Relaxed crystal structures

Sc5N4 (R-3m), relaxed in r2SCAN+rVV10:
{"group": "R-3m", "cell": {"a": 3.196, "c": 39.178}, "sites": [["Sc", "3a", 0, 0, 0], ["Sc", "6c", 0, 0, 0.3977], ["Sc", "6c", 0, 0, 0.2044], ["N", "6c", 0, 0, 0.2999], ["N", "6c", 0, 0, 0.1008]]}

Sc5C2N2 (R-3m), no spin, relaxed in r2SCAN+rVV10:
{"group": "R-3m", "cell": {"a": 3.269, "c": 40.917}, "sites": [["Sc", "3a", 0, 0, 0], ["Sc", "6c", 0, 0, 0.3956], ["Sc", "6c", 0, 0, 0.2095], ["N", "6c", 0, 0, 0.302], ["C", "6c", 0, 0, 0.0981]]}

Sc4Ta2N7 (I4/mmm), relaxed in r2SCAN+rVV10:
{"group": "I4/mmm", "cell": {"a": 3.101, "c": 30.808}, "sites": [["Ta", "4e", 0, 0, 0.0604], ["Sc", "4e", 0, 0, 0.36], ["Sc", "4e", 0, 0, 0.2133], ["N", "2a", 0, 0, 0], ["N", "4e", 0, 0, 0.432], ["N", "4e", 0, 0, 0.1383], ["N", "4e", 0, 0, 0.2868]]}

Sc5N7 (P4/mmm), relaxed in r2SCAN+rVV10:
{"group": "P4/mmm", "cell": {"a": 3.145, "c": 14.918}, "sites": [["Sc", "2g", 0, 0, 0.1999], ["Sc", "2h", 0.5, 0.5, 0.3487], ["Sc", "1b", 0, 0, 0.5], ["N", "2g", 0, 0, 0.0369], ["N", "2h", 0.5, 0.5, 0.2004], ["N", "2g", 0, 0, 0.3485], ["N", "1d", 0.5, 0.5, 0.5]]}

Sc5N7 (P4/mmm), relaxed in r2SCAN:
{"group": "P4/mmm", "cell": {"a": 3.151, "c": 14.995}, "sites": [["Sc", "2g", 0, 0, 0.2011], ["Sc", "2h", 0.5, 0.5, 0.3491], ["Sc", "1b", 0, 0, 0.5], ["N", "2g", 0, 0, 0.0367], ["N", "2h", 0.5, 0.5, 0.2016], ["N", "2g", 0, 0, 0.3489], ["N", "1d", 0.5, 0.5, 0.5]]}

Sc7Ta2N11 (P4/mmm), relaxed in r2SCAN+rVV10:
{"group": "P4/mmm", "cell": {"a": 3.125, "c": 23.238}, "sites": [["Ta", "2g", 0, 0, 0.1118], ["Sc", "2h", 0.5, 0.5, 0.21], ["Sc", "2g", 0, 0, 0.3067], ["Sc", "2h", 0.5, 0.5, 0.4033], ["Sc", "1b", 0, 0, 0.5], ["N", "2g", 0, 0, 0.0251], ["N", "2h", 0.5, 0.5, 0.1152], ["N", "2g", 0, 0, 0.2057], ["N", "2h", 0.5, 0.5, 0.305], ["N", "2g", 0, 0, 0.4023], ["N", "1d", 0.5, 0.5, 0.5]]}

Sc15N17 (P4/mmm), relaxed in r2SCAN+rVV10:
{"group": "P4/mmm", "cell": {"a": 3.164, "c": 37.376}, "sites": [["Sc", "2g", 0, 0, 0.0799], ["Sc", "2h", 0.5, 0.5, 0.139], ["Sc", "2g", 0, 0, 0.1992], ["Sc", "2h", 0.5, 0.5, 0.2594], ["Sc", "2g", 0, 0, 0.3195], ["Sc", "2h", 0.5, 0.5, 0.3797], ["Sc", "2g", 0, 0, 0.4398], ["Sc", "1d", 0.5, 0.5, 0.5], ["N", "2g", 0, 0, 0.0147], ["N", "2h", 0.5, 0.5, 0.08], ["N", "2g", 0, 0, 0.1389], ["N", "2h", 0.5, 0.5, 0.1993], ["N", "2g", 0, 0, 0.2594], ["N", "2h", 0.5, 0.5, 0.3195], ["N", "2g", 0, 0, 0.3797], ["N", "2h", 0.5, 0.5, 0.4398], ["N", "1b", 0, 0, 0.5]]}

Sc15N17 (P4/nmm), relaxed in r2SCAN+rVV10:
{"group": "P4/nmm", "origin": 2, "cell": {"a": 3.17, "c": 74.524}, "sites": [["N", "2c", 0.25, 0.25, 0.0159], ["N", "2c", 0.25, 0.25, 0.0306], ["Sc", "2c", 0.25, 0.25, 0.0634], ["N", "2c", 0.25, 0.25, 0.9365], ["N", "2c", 0.25, 0.25, 0.093], ["Sc", "2c", 0.25, 0.25, 0.907], ["Sc", "2c", 0.25, 0.25, 0.1232], ["N", "2c", 0.25, 0.25, 0.8768], ["N", "2c", 0.25, 0.25, 0.1534], ["Sc", "2c", 0.25, 0.25, 0.8466], ["Sc", "2c", 0.25, 0.25, 0.1835], ["N", "2c", 0.25, 0.25, 0.8165], ["N", "2c", 0.25, 0.25, 0.2136], ["Sc", "2c", 0.25, 0.25, 0.7864], ["Sc", "2c", 0.25, 0.25, 0.2438], ["N", "2c", 0.25, 0.25, 0.7562], ["N", "2c", 0.25, 0.25, 0.2739], ["Sc", "2c", 0.25, 0.25, 0.7261], ["Sc", "2c", 0.25, 0.25, 0.3041], ["N", "2c", 0.25, 0.25, 0.6959], ["N", "2c", 0.25, 0.25, 0.3342], ["Sc", "2c", 0.25, 0.25, 0.6658], ["Sc", "2c", 0.25, 0.25, 0.3644], ["N", "2c", 0.25, 0.25, 0.6356], ["N", "2c", 0.25, 0.25, 0.3945], ["Sc", "2c", 0.25, 0.25, 0.6055], ["Sc", "2c", 0.25, 0.25, 0.4246], ["N", "2c", 0.25, 0.25, 0.5754], ["N", "2c", 0.25, 0.25, 0.4548], ["Sc", "2c", 0.25, 0.25, 0.5452], ["Sc", "2c", 0.25, 0.25, 0.4849], ["N", "2c", 0.25, 0.25, 0.5151]]}

Sc15N17 (I4mm), relaxed in r2SCAN+rVV10:
{"group": "I4mm", "cell": {"a": 9.052, "c": 8.921}, "sites": [["Sc", "2a", 0, 0, 0.508], ["Sc", "4b", 0, 0.5, 0.0026], ["Sc", "8c", 0.2497, 0.2497, 0.0025], ["Sc", "8d", 0.267, 0, 0.2482], ["Sc", "8d", 0.2413, 0, 0.7588], ["N", "2a", 0, 0, 0.2373], ["N", "2a", 0, 0, 0.1054], ["N", "2a", 0, 0, 0.7384], ["N", "4b", 0, 0.5, 0.2535], ["N", "8d", 0.2649, 0, 1.0059], ["N", "8d", 0.2467, 0, 0.4979], ["N", "8c", 0.2502, 0.2502, 0.2524]]}
